Relaxed structures: amorphous SiO2/HfO2 with an oxide layer of 50% Mo and 50% V

Each slab has the added oxide between SiO2 below and HfO2 above. Learned potentials melted, quenched and relaxed it. DFT then relaxed only its middle, for up to 12 steps.

A slab (Hf24Mo4O118Si24V4), relaxed in r2SCAN:
174
Lattice="10.5 0 0 0 10.5 0 0 0 31" pbc="T T F"
O 0.493 5.216 5.405
O 2.573 7.153 5.592
O 10.473 7.84 5.847
O 10.097 2.412 6.008
Si 1.056 6.641 6.03
O 5.292 7.533 6.112
O 3.752 9.564 6.144
O 7.954 8.522 6.258
Si 0.107 3.94 6.397
Si 3.743 7.962 6.445
O 7.368 5.939 6.472
O 5.491 1.182 6.611
Si 6.806 7.455 6.728
O 10.063 10.273 6.735
Si 9.496 8.738 6.8
O 2.925 1.389 6.883
Si 4.159 0.345 7.037
O 8.011 1.134 7.144
Si 9.605 1.288 7.116
O 1.523 3.655 7.101
O 6.892 3.44 7.265
O 9.396 4.462 7.334
Si 6.64 1.864 7.542
Si 7.82 4.749 7.498
O 1.114 6.364 7.622
Si 2.595 2.684 7.774
O 3.295 7.754 8.009
O 3.906 3.559 8.093
O 6.683 7.696 8.34
O 9.544 8.254 8.361
O 10.08 1.79 8.61
O 5.128 5.672 8.561
O 4.412 10.347 8.573
Si 2.109 6.927 8.754
O 7.615 5.301 9.016
O 6.284 1.548 9.107
O 2.072 2.208 9.21
Si 4.027 4.717 9.214
Si 6.416 6.373 9.224
O 2.705 5.63 9.496
O 1.343 8.018 9.681
Si 5.242 0.5 9.797
Si 0.549 2.336 9.767
Si 10.22 7.955 9.81
O 0.017 3.826 10.118
O 9.991 6.416 10.231
O 4.32 4.048 10.617
O 6.003 9.868 10.677
O 4.212 1.236 10.795
O 6.51 6.435 10.853
O 9.633 8.953 10.948
O 0.492 1.41 11.065
Si 10.104 5.059 11.074
O 8.678 4.954 11.818
Si 7.167 5.417 12.008
O 6.364 4.015 12.121
Si 4.748 4.113 12.162
O 0.706 5.049 12.278
Si 6.098 9.655 12.292
Si 3.977 1.262 12.4
Si 9.283 9.365 12.486
Si 0.893 1.159 12.605
O 2.467 0.741 12.746
O 4.418 5.605 12.743
O 5.407 8.254 12.717
O 7.7 9.732 12.652
O 4.104 2.818 12.89
O 5.179 0.323 12.997
O 10.322 10.496 13.037
O 0.686 2.557 13.419
O 6.858 6.241 13.395
Si 5.311 6.8 13.439
O 2.372 7.734 13.371
O 9.539 8.032 13.417
V 0.779 4.287 13.891
O 2.187 4.822 14.376
O 9.873 5.459 14.473
O 4.586 7.046 14.878
V 9.802 7.092 14.86
Mo 2.795 7.71 15.003
O 3.005 9.322 15.404
O 0.793 7.49 15.501
O 0.44 3.623 15.807
O 5.182 3.784 15.774
O 8.535 7.458 16.025
O 8.198 10.317 16.073
O 2.845 6.847 17.05
Mo 8.234 8.993 17.111
O 3.031 0.904 17.267
O 2.816 3.811 17.384
Mo 4.724 3.771 17.39
Mo 0.973 3.727 17.452
O 5.448 2.328 18.126
O 0.257 5.21 18.088
O 5.425 5.229 18.116
O 6.765 8.975 18.082
O 0.277 2.285 18.167
O 9.641 9.135 18.153
O 1.731 9.081 18.318
O 4.118 8.932 18.45
V 2.861 7.64 18.49
V 2.942 10.472 18.527
O 1.819 0.677 19.718
O 1.496 7.155 19.741
O 3.888 6.84 19.78
O 4.255 0.395 19.883
O 6.813 0.391 19.944
O 1.535 3.809 19.945
O 6.774 3.799 20.017
O 9.475 7.209 20.035
Hf 5.754 9.169 20.033
O 9.737 0.313 20.131
O 4.242 3.751 20.056
O 9.53 3.772 20.098
O 6.516 7.266 20.072
Hf 0.127 8.924 20.055
Hf 0.301 2.108 20.322
Hf 5.649 2.109 20.272
Hf 0.236 5.469 20.279
Hf 5.575 5.459 20.273
O 1.789 9.087 21.373
Hf 2.957 0.331 21.536
Hf 8.22 0.32 21.509
Hf 2.888 3.802 21.507
Hf 2.871 7.266 21.536
Hf 8.079 7.277 21.527
Hf 8.145 3.794 21.551
O 7.077 9.094 21.645
O 1.732 5.576 21.736
O 1.773 2.025 21.794
O 7.056 2.036 21.794
O 7.018 5.525 21.794
O 4.328 8.986 21.774
O 4.335 1.979 21.943
O 9.591 8.979 21.913
O 9.568 2.051 21.996
O 9.549 5.532 21.978
O 4.294 5.578 21.956
O 3.179 0.282 23.627
O 8.429 0.279 23.622
O 3.179 3.785 23.629
O 8.431 3.78 23.619
O 3.178 7.282 23.629
O 8.428 7.279 23.619
O 0.459 0.278 23.826
O 5.708 0.278 23.813
O 0.46 3.777 23.823
O 5.709 3.778 23.814
O 0.459 7.28 23.824
O 5.705 7.276 23.821
Hf 4.594 2.027 24.104
Hf 9.846 2.028 24.108
Hf 4.592 5.526 24.112
Hf 9.847 5.528 24.104
Hf 4.594 9.028 24.106
Hf 9.845 9.027 24.107
Hf 1.933 0.278 25.214
Hf 7.18 0.276 25.205
Hf 1.931 3.778 25.215
Hf 7.182 3.775 25.203
Hf 1.931 7.278 25.216
Hf 7.183 7.274 25.205
O 0.786 2.028 25.64
O 3.229 2.031 25.581
O 6.035 2.026 25.627
O 8.477 2.031 25.579
O 0.786 5.529 25.635
O 3.228 5.529 25.59
O 6.036 5.524 25.633
O 8.478 5.525 25.576
O 0.787 9.029 25.639
O 3.23 9.031 25.585
O 6.037 9.029 25.628
O 8.478 9.024 25.579

A slab (Hf24Mo4O118Si24V4), relaxed in r2SCAN:
174
Lattice="10.5 0 0 0 10.5 0 0 0 30" pbc="T T F"
O 1.396 0.926 5.123
O 4.021 1.155 5.165
O 2.792 8.955 5.17
O 6.609 2.054 5.318
O 0.823 3.657 5.428
Si 2.76 0.124 5.583
O 9.337 1.757 5.57
O 4.261 6.503 5.62
O 4.731 3.863 5.693
Si 0.438 2.083 5.813
Si 5.057 2.26 5.851
O 1.676 6.366 6.017
Si 2.963 7.455 6
O 9.622 5.495 6.229
Si 7.914 2.068 6.323
Si 0.707 5.04 6.367
Si 5.08 5.308 6.418
O 6.716 5.609 6.431
O 8.079 3.522 7.027
Si 8.201 5.135 7
O 2.84 0.066 7.202
O 0.707 1.94 7.395
O 7.493 1.018 7.514
O 5.08 1.998 7.464
O 3.342 8.028 7.477
O 5.368 9.921 7.777
O 1.086 4.467 7.879
O 4.499 5.243 7.947
Si 3.788 9.513 7.971
Si 6.01 0.874 8.193
O 8.447 5.785 8.457
Si 0.792 3.009 8.598
O 6.208 7.079 8.778
Si 4.97 6.105 9.241
O 8.733 8.247 9.223
Si 7.746 6.955 9.324
O 9.848 2.837 9.357
O 3.575 9.581 9.569
O 1.889 2.646 9.738
O 9.334 0.187 9.837
O 6.019 1.103 9.79
O 3.815 6.995 9.942
Si 9.419 1.692 10.437
O 5.467 5.073 10.369
Si 9.251 9.196 10.452
Si 3.942 8.448 10.664
O 7.517 6.781 10.933
O 8.025 2.143 11.104
O 0.164 8.696 11.102
Si 6.467 1.728 11.221
O 5.462 8.566 11.227
Si 1.465 2.497 11.313
O 0.143 1.586 11.501
O 8.079 9.183 11.588
O 5.545 2.953 11.701
Si 5.092 4.498 11.831
O 1.401 6.455 11.787
Si 6.917 8.061 11.774
O 2.801 8.618 11.791
O 1.052 3.944 11.877
O 3.511 4.746 12.101
Si 1.308 8.04 12.057
O 2.686 1.885 12.153
O 6.318 0.604 12.398
Si 1.978 5.111 12.455
O 5.852 5.227 13.049
O 6.739 7.663 13.309
O 1.003 8.226 13.649
Si 2.947 1.592 13.719
O 2.366 0.093 13.995
O 4.546 1.683 13.952
O 1.788 5.19 14.072
Si 6.194 6.38 14.135
Mo 5.825 0.345 14.186
O 4.862 9.494 14.177
O 9.402 4.076 14.366
O 7.519 10.146 14.645
O 2.298 2.623 14.76
V 1.213 9.568 14.793
O 10.213 10.408 14.755
O 6.947 3.236 14.938
O 4.897 6.782 15.033
O 7.443 5.969 15.085
V 8.842 4.985 15.53
V 1.412 5.439 15.741
V 8.784 10.436 15.824
O 10.278 6.009 15.94
O 5.974 1.036 16.034
O 2.466 6.656 16.168
O 1.609 9.116 16.298
O 3.516 0.806 16.367
O 8.465 1.4 16.532
Mo 6.739 2.62 16.508
Mo 2.391 2.034 16.634
O 0.926 1.207 16.747
O 1.691 4.145 16.818
Mo 4.26 7.276 16.797
O 8.404 4.011 16.922
O 5.224 3.497 16.989
O 5.067 8.824 16.968
O 8.76 9.243 16.953
O 5.215 6.147 17.613
O 2.886 2.44 18.433
O 3.216 7.68 18.392
O 7.045 2.721 18.574
O 6.929 0.049 18.842
O 10.42 2.769 18.841
O 10.43 8.007 18.784
O 10.437 5.269 18.866
O 6.998 8.055 18.854
O 3.443 10.271 18.924
O 10.461 10.481 18.92
Hf 5.298 4.146 18.999
O 3.399 4.98 18.999
O 7.029 5.205 19.002
Hf 8.759 4.001 19.13
Hf 1.606 9.204 19.068
Hf 8.724 9.207 19.13
Hf 5.326 9.311 19.088
Hf 1.566 3.987 19.191
O 5.066 2.539 20.205
Hf 3.364 1.301 20.303
Hf 6.921 1.413 20.309
Hf 10.412 1.399 20.347
Hf 3.414 6.559 20.332
Hf 10.431 6.671 20.341
Hf 6.954 6.691 20.362
O 5.058 7.808 20.417
O 1.768 7.82 20.521
O 1.719 2.552 20.644
O 8.614 2.565 20.579
O 8.714 7.812 20.641
O 1.674 0.003 20.767
O 8.647 0.042 20.774
O 5.207 0.063 20.791
O 1.644 5.299 20.811
O 5.199 5.313 20.785
O 8.742 5.292 20.803
O 3.435 1.191 22.463
O 6.925 1.191 22.464
O 10.425 1.191 22.461
O 3.433 6.44 22.462
O 6.927 6.441 22.462
O 10.429 6.442 22.461
O 3.431 3.91 22.652
O 6.933 3.911 22.654
O 10.429 3.911 22.65
O 3.429 9.161 22.662
O 6.923 9.16 22.663
O 10.425 9.162 22.664
Hf 1.681 5.025 22.939
Hf 5.182 5.028 22.939
Hf 8.681 5.026 22.941
Hf 1.677 10.273 22.945
Hf 8.674 10.274 22.948
Hf 5.177 10.278 22.951
Hf 3.429 2.439 24.046
Hf 6.929 2.44 24.048
Hf 10.427 2.438 24.044
Hf 3.428 7.686 24.05
Hf 6.924 7.685 24.052
Hf 10.426 7.685 24.051
O 1.677 1.139 24.417
O 5.178 1.143 24.427
O 8.674 1.14 24.42
O 1.677 6.386 24.417
O 5.178 6.388 24.421
O 8.678 6.388 24.419
O 1.678 3.581 24.464
O 5.18 3.586 24.465
O 8.682 3.583 24.47
O 1.677 8.829 24.473
O 5.174 8.832 24.48
O 8.673 8.829 24.475

A slab (Hf24Mo4O118Si24V4), relaxed in r2SCAN:
174
Lattice="10.5 0 0 0 10.5 0 0 0 30" pbc="T T F"
O 1.267 0.123 5.033
O 0.49 7.967 5.137
O 6.557 0.323 5.227
O 2.345 2.781 5.205
O 3.813 0.568 5.345
O 9.202 10.196 5.274
O 9.549 5.747 5.525
O 5.148 8.707 5.634
Si 0.176 9.542 5.605
Si 2.338 1.19 5.662
O 1.743 5.409 5.69
O 7.135 4.186 5.851
O 4.388 4.452 5.918
Si 0.481 6.482 5.923
O 7.004 6.656 5.946
Si 5.132 10.328 5.89
Si 2.765 4.144 6.06
Si 8.097 5.47 6.226
Si 7.849 10.387 6.158
Si 6.256 7.944 6.565
Si 5.749 4.013 6.741
O 7.51 8.94 6.829
O 1.971 1.234 7.246
O 0.181 9.492 7.219
O 5.652 2.505 7.295
O 7.8 0.941 7.419
O 5.297 0.058 7.516
O 0.517 6.892 7.497
O 2.685 3.723 7.63
O 8.501 5.274 7.802
O 5.387 7.601 7.896
Si 6.307 1.23 8.067
O 5.978 4.854 8.132
Si 0.326 8.301 8.287
Si 2.272 2.344 8.375
Si 7.373 5.111 8.957
O 0.848 2.422 9.16
O 1.655 8.605 9.195
O 9.585 8.221 9.328
O 3.438 2.117 9.445
Si 5.703 7.367 9.461
O 6.28 1.305 9.673
O 7.058 6.496 9.722
O 7.876 4.016 10.013
O 4.45 6.62 10.144
O 5.987 8.749 10.244
O 2.504 0.143 10.72
Si 0.479 2.816 10.677
O 0.167 4.393 10.748
Si 1.854 9.201 10.698
Si 3.071 1.611 10.944
O 2.126 5.921 11.022
Si 9.67 8.243 10.959
O 9.533 2.217 11.13
Si 6.015 1.362 11.288
Si 8.291 3.262 11.39
Si 3.421 6.799 11.363
O 0.378 9.253 11.376
O 10.094 6.785 11.518
O 2.912 8.318 11.53
O 1.816 2.462 11.566
Si 0.677 5.612 11.643
O 8.29 8.697 11.607
O 4.476 1.68 11.712
Si 6.705 8.971 11.686
O 6.96 2.51 11.887
O 6.451 0.011 12.029
O 8.681 4.256 12.621
O 4.05 6.346 12.778
O 6.061 8.031 12.815
O 0.893 5.224 13.209
O 6.403 5.541 13.581
Si 5.376 6.799 13.604
V 7.837 4.702 14.119
O 3.207 4.398 14.822
Mo 1.784 5.293 14.84
O 7.441 3.399 15.01
O 8.798 5.674 15.129
O 5.03 7.17 15.117
O 5.461 10.465 15.138
O 2.124 6.94 15.295
O 8.978 8.957 15.866
O 0.702 4.675 16.15
O 1.788 9.573 16.253
O 6.044 5.135 16.488
O 5.961 2.054 16.732
Mo 5.813 0.216 16.751
O 6.342 8.728 16.913
Hf 5.378 6.979 17.023
O 0.299 7.257 17.043
V 6.656 3.68 17.077
Hf 9.599 5.574 17.053
Mo 1.812 8.183 17.18
V 8.245 8.862 17.248
O 3.478 7.453 17.412
O 7.661 0.129 17.534
O 8.405 3.875 17.514
O 8.079 7.001 17.605
O 3.631 4.213 17.704
O 4.342 10.467 17.728
O 6.182 3.779 18.654
O 9.4 9.008 18.732
O 1.378 3.404 18.957
O 10.067 5.619 19.033
O 1.707 8.81 18.968
O 1.475 0.984 19.194
Mo 3.068 3.784 19.23
O 5.022 6.316 19.197
O 9.47 1.837 19.339
Hf 3.166 0.127 19.513
O 3.888 2.066 19.477
O 7.073 8.821 19.463
O 6.976 1.725 19.644
Hf 8.272 3.437 19.63
Hf 8.337 0.161 19.679
O 7.651 5.42 19.737
O 2.498 5.634 19.689
Hf 8.48 7.211 19.731
O 4.083 8.681 19.781
V 3.607 7.074 20.189
Hf 0.557 1.926 20.67
O 4.507 4.004 20.776
Hf 0.668 5.299 20.784
O 4.747 0.245 20.942
Hf 5.492 2.131 20.91
O 9.84 3.75 20.939
Hf 5.991 5.403 20.871
Hf 0.686 8.965 20.865
O 9.948 0.019 20.992
O 10.05 7.249 20.989
Hf 5.831 8.991 20.999
O 2.096 7.305 21.312
O 1.874 3.582 21.351
O 7.029 3.602 21.363
O 7.157 7.206 21.375
O 2.095 10.425 21.359
O 7.272 10.429 21.419
O 4.611 6.983 21.538
O 0.79 1.868 23.006
O 6.036 1.873 23.011
O 0.782 5.372 23.01
O 6.034 5.367 22.996
O 0.783 8.862 23.012
O 6.037 8.863 23.005
O 3.314 1.866 23.205
O 8.563 1.87 23.199
O 3.308 5.367 23.198
O 8.561 5.37 23.209
O 3.311 8.865 23.199
O 8.562 8.871 23.212
Hf 2.199 0.116 23.491
Hf 7.45 0.12 23.495
Hf 2.198 3.617 23.489
Hf 7.447 3.62 23.49
Hf 2.193 7.117 23.493
Hf 7.449 7.119 23.49
Hf 4.782 1.867 24.594
Hf 10.034 1.869 24.588
Hf 4.784 5.366 24.581
Hf 10.032 5.369 24.597
Hf 4.782 8.864 24.587
Hf 10.034 8.868 24.599
O 0.827 0.119 24.961
O 3.636 0.115 25.018
O 6.076 0.116 24.962
O 8.887 0.125 25.023
O 0.827 3.62 24.961
O 3.636 3.618 25.015
O 6.076 3.624 24.962
O 8.885 3.617 25.018
O 0.826 7.119 24.971
O 3.635 7.117 25.014
O 6.075 7.113 24.957
O 8.884 7.12 25.023

A slab (Hf24Mo4O118Si24V4), relaxed in r2SCAN:
174
Lattice="10.5 0 0 0 10.5 0 0 0 31" pbc="T T F"
O 7.506 3.908 5.458
O 5.923 6.235 5.648
O 10.264 2.8 5.736
Si 8.931 3.667 6.244
Si 6.281 4.722 6.219
O 4.933 3.802 6.291
O 3.517 6.931 6.277
O 5.306 8.948 6.29
O 1.143 0.468 6.366
O 2.437 2.69 6.372
Si 5.055 7.336 6.513
O 4.754 1.205 6.583
O 9.44 5.187 6.554
Si 0.943 2.064 6.651
O 1.452 8.335 6.772
Si 3.985 2.627 6.92
O 1.377 5.684 7.097
Si 4.836 10.209 7.248
Si 2.263 7.018 7.28
Si 1.723 9.815 7.351
O 8.547 2.899 7.627
O 6.855 5.044 7.709
O 3.308 9.922 7.676
Si 10.419 5.594 7.775
O 5.298 7.05 8.101
O 0.447 2.175 8.221
O 3.798 2.827 8.525
O 10.167 6.987 8.552
O 5.816 10.239 8.554
Si 6.586 6.3 8.693
Si 9.658 3 8.806
O 7.691 7.498 8.758
O 1.031 9.946 8.772
O 2.628 7.058 8.86
O 10.247 4.505 8.958
Si 9.075 7.485 9.639
Si 3.337 2.772 10.077
Si 6.374 10.473 10.052
O 7.059 1.434 10.152
O 9.376 2.432 10.243
O 6.139 5.873 10.216
O 9.817 8.754 10.267
Si 0.719 9.506 10.252
O 2.278 3.911 10.543
Si 2.417 7.23 10.462
O 7.423 9.305 10.516
O 2.877 1.338 10.679
O 2.061 8.767 10.782
O 4.726 3.137 10.885
O 8.967 6.455 10.884
O 1.161 6.447 11.099
O 3.804 6.796 11.138
O 0.507 0.263 11.187
Si 8.146 2.079 11.178
Si 5.329 6.52 11.49
O 5.546 10.283 11.484
O 7.464 3.494 11.685
Si 1.752 1.017 11.852
Si 1.389 3.918 11.945
O 10.396 4.506 11.901
Si 10.234 6.116 11.87
Si 6.708 9.19 12.017
O 6.062 7.742 12.181
O 1.09 2.395 12.287
Mo 5.749 3.634 12.292
O 8.562 1.297 12.474
O 5.332 5.358 12.675
O 2.184 0.311 13.22
O 2.264 4.444 13.217
O 7.782 9.49 13.162
O 10.068 6.698 13.325
O 5.542 2.591 13.565
Si 8.647 0.258 13.727
O 10.191 0.058 14.128
Si 1.234 0.429 14.577
O 7.541 7.009 14.579
O 7.798 0.847 14.95
O 1.247 2.034 15.032
Mo 2.185 3.643 14.969
V 9.253 6.644 14.997
O 4.595 10.312 15.06
O 3.377 7.723 15.319
O 3.801 3.4 15.471
O 1.831 10.03 15.72
O 9.893 7.83 15.818
O 9.346 5.161 15.867
O 5.502 5.425 15.863
O 1.535 4.724 16.045
V 6.517 6.921 16.044
Mo 3.617 9.267 16.021
O 5.723 8.301 16.366
Mo 7.301 1.417 16.657
O 5.748 2.288 16.675
O 8.488 2.622 17.023
V 5.229 4.113 17
O 7.646 6.619 17.223
O 7.311 0.123 17.779
O 3.655 9.516 17.808
O 3.957 4.439 17.947
O 6.618 4.369 17.946
Hf 8.715 4.778 17.883
O 0.093 4.596 18.527
O 8.476 3.325 19.545
O 8.414 5.869 19.564
O 1.776 8.523 19.743
O 5.461 8.552 19.717
O 8.935 8.581 19.7
O 1.85 0.514 19.779
O 5.368 0.505 19.795
O 8.96 0.562 19.836
O 2.015 3.306 19.757
O 5.334 3.221 19.873
O 2.01 5.714 19.86
O 5.333 5.774 19.915
Hf 3.649 9.698 19.901
Hf 7.143 9.767 20.038
V 0.691 4.472 20.096
Hf 3.732 4.468 20.215
Hf 0.127 9.725 20.209
Hf 6.937 4.441 20.283
Hf 8.839 1.981 21.212
O 0.135 3.089 21.217
Hf 8.829 7.135 21.175
Hf 1.92 1.816 21.284
Hf 5.345 1.804 21.323
Hf 1.887 7.2 21.28
Hf 5.392 7.226 21.284
O 3.625 8.295 21.434
O 0.121 5.667 21.47
O 7.183 8.308 21.508
O 3.609 3.011 21.643
O 0.086 8.248 21.617
O 3.607 0.473 21.707
O 7.139 0.49 21.701
O 7.106 3.008 21.695
O 0.16 0.551 21.781
O 3.618 5.779 21.795
O 7.157 5.794 21.797
O 1.88 1.651 23.42
O 5.381 1.655 23.42
O 8.881 1.65 23.421
O 1.879 6.899 23.404
O 5.376 6.903 23.403
O 8.883 6.899 23.407
O 1.88 4.369 23.604
O 5.381 4.374 23.606
O 8.884 4.369 23.602
O 1.879 9.624 23.611
O 5.381 9.628 23.614
O 8.879 9.624 23.611
Hf 0.13 0.238 23.902
Hf 3.63 0.238 23.902
Hf 7.131 0.239 23.904
Hf 0.132 5.486 23.886
Hf 3.63 5.485 23.885
Hf 7.133 5.486 23.883
Hf 1.88 2.901 25.002
Hf 5.382 2.903 25.001
Hf 8.883 2.903 25.001
Hf 1.879 8.145 24.993
Hf 5.379 8.146 24.993
Hf 8.88 8.147 24.994
O 0.133 1.604 25.378
O 3.631 1.604 25.377
O 7.131 1.606 25.379
O 0.13 4.048 25.42
O 3.629 4.047 25.418
O 7.134 4.048 25.416
O 0.133 6.85 25.362
O 3.628 6.848 25.361
O 7.128 6.851 25.357
O 0.128 9.291 25.424
O 3.628 9.29 25.422
O 7.131 9.292 25.426

A slab (Hf24Mo4O118Si24V4), relaxed in r2SCAN:
174
Lattice="10.5 0 0 0 10.5 0 0 0 31" pbc="T T F"
O 0.204 5.249 5.495
O 2.096 7.242 5.628
O 9.776 2.42 5.75
O 7.37 8.236 5.833
O 7.091 1.838 5.896
O 10 7.893 5.851
O 4.869 7.239 5.964
O 8.949 10.359 5.959
Si 0.604 6.722 6.116
Si 10.411 3.842 6.332
Si 8.625 1.405 6.382
Si 8.78 8.806 6.432
O 4.255 3.054 6.5
Si 3.409 7.758 6.473
O 3.461 9.398 6.498
Si 6.324 7.329 6.686
Si 5.748 2.313 6.783
O 1.421 3.504 6.915
O 7.015 5.874 6.875
O 9.135 4.276 7.245
O 5.224 0.851 7.304
Si 2.862 2.906 7.422
Si 3.783 0.12 7.529
O 2.651 1.291 7.491
O 6.499 3.457 7.655
Si 7.624 4.631 7.699
O 0.657 6.54 7.733
O 8.755 1.414 8.025
O 3.221 7.095 7.951
O 6.136 8.044 8.15
O 8.639 8.682 8.081
Si 1.826 6.92 8.775
O 3.176 3.6 8.88
Si 7.291 8.768 9.04
O 3.758 9.966 8.99
O 7.843 4.937 9.263
O 1.493 8.402 9.339
O 7.026 10.352 9.288
Si 8.259 0.921 9.487
O 2.031 5.779 9.891
Si 2.524 9.508 9.937
O 7.82 2.312 10.207
O 9.431 0.141 10.339
O 1.598 0.282 10.34
Si 2.691 4.34 10.257
Si 8.175 3.886 10.472
O 7.474 8.155 10.503
O 9.736 4.041 10.853
O 5.571 6.455 11.054
O 3.28 8.762 11.11
O 1.683 3.561 11.248
O 3.987 4.471 11.213
Si 0.257 0.345 11.269
Si 6.551 7.596 11.684
O 7.36 4.275 11.791
Si 0.235 3.346 11.92
O 0.001 1.763 11.969
Si 4.627 5.63 12.108
O 5.519 8.609 12.446
Si 3.908 8.311 12.501
O 0.617 9.82 12.509
O 3.597 6.728 12.718
O 7.53 6.831 12.719
Si 7.182 5.278 13.044
O 5.583 5.132 13.334
O 2.331 1.074 13.459
O 10.482 3.863 13.458
O 3.118 9.172 13.587
Si 1.74 10.013 13.686
O 5.427 1.74 13.75
O 7.553 10.17 13.982
O 3.235 3.627 14.095
O 8.149 4.86 14.232
Mo 3.675 2.039 14.27
O 8.566 2.295 14.354
Mo 7.092 1.173 14.563
Si 9.286 3.765 14.582
O 1.222 9.767 15.155
O 5.158 8.747 15.774
O 3.563 1.616 15.94
O 9.627 4.009 16.145
O 6.762 0.938 16.184
O 6.936 4.087 16.588
O 2.864 7.456 16.87
O 7.623 8.107 16.86
Hf 1.759 9.022 16.934
O 10.391 8.036 17.104
Mo 5.899 8.35 17.237
O 3.586 3.963 17.273
O 0.318 0.548 17.442
Mo 8.283 4.222 17.58
O 8.59 6.005 17.735
O 3.108 10.339 17.789
Hf 3.459 5.758 17.91
Hf 3.211 2.069 18.035
O 8.616 2.329 17.986
O 5.367 6.728 18.044
V 9.08 7.901 18.078
O 5.87 9.732 18.326
V 9.525 0.811 18.385
O 1.412 3.029 18.441
O 1.502 5.756 18.417
O 8.742 9.748 18.412
O 4.825 2.103 19.059
O 1.48 8.891 19.056
V 0.802 4.415 19.18
O 6.883 4.367 19.206
O 9.567 4.364 19.438
V 2.762 9.801 19.555
O 9.612 7.641 19.667
O 2.377 1.086 19.756
O 4.071 5.293 19.82
O 4.122 8.652 19.841
O 10.089 1.107 20.003
O 6.991 7.785 20.003
Hf 6.061 6.022 20.186
O 7.091 0.942 20.343
Hf 6.257 2.78 20.274
Hf 6.264 9.633 20.449
O 1.251 4.477 20.784
O 7.791 5.802 21.367
O 2.477 9.785 21.401
O 7.991 2.943 21.509
Hf 8.719 7.62 21.527
Hf 1.488 1.196 21.593
Hf 9.406 4.427 21.562
O 7.984 9.536 21.624
Hf 8.814 0.977 21.657
O 5.193 3.533 21.711
Hf 3.302 4.563 21.695
Hf 3.558 8.013 21.768
O 2.514 6.42 21.945
O 5.146 6.542 21.934
O 2.594 2.741 22.006
O 10.409 2.604 22.099
O 10.167 6.32 22.099
O 5.179 9.594 22.063
O 10.488 10.27 22.135
O 3.91 1.107 23.721
O 9.162 1.108 23.72
O 3.91 4.607 23.722
O 9.161 4.606 23.717
O 3.911 8.106 23.719
O 9.16 8.113 23.719
O 1.19 1.111 23.914
O 6.44 1.104 23.919
O 1.189 4.61 23.916
O 6.437 4.604 23.916
O 1.188 8.112 23.911
O 6.439 8.108 23.917
Hf 0.075 2.86 24.202
Hf 5.324 2.854 24.206
Hf 0.075 6.362 24.199
Hf 5.325 6.356 24.204
Hf 0.072 9.861 24.2
Hf 5.324 9.857 24.205
Hf 2.658 1.108 25.306
Hf 7.912 1.106 25.308
Hf 2.661 4.609 25.307
Hf 7.912 4.605 25.303
Hf 2.659 8.11 25.302
Hf 7.911 8.109 25.305
O 1.513 2.861 25.731
O 3.955 2.857 25.679
O 6.765 2.857 25.733
O 9.206 2.86 25.675
O 1.515 6.362 25.726
O 3.957 6.361 25.679
O 6.767 6.356 25.728
O 9.207 6.361 25.673
O 1.508 9.861 25.73
O 3.949 9.857 25.673
O 6.76 9.857 25.738
O 9.203 9.861 25.675
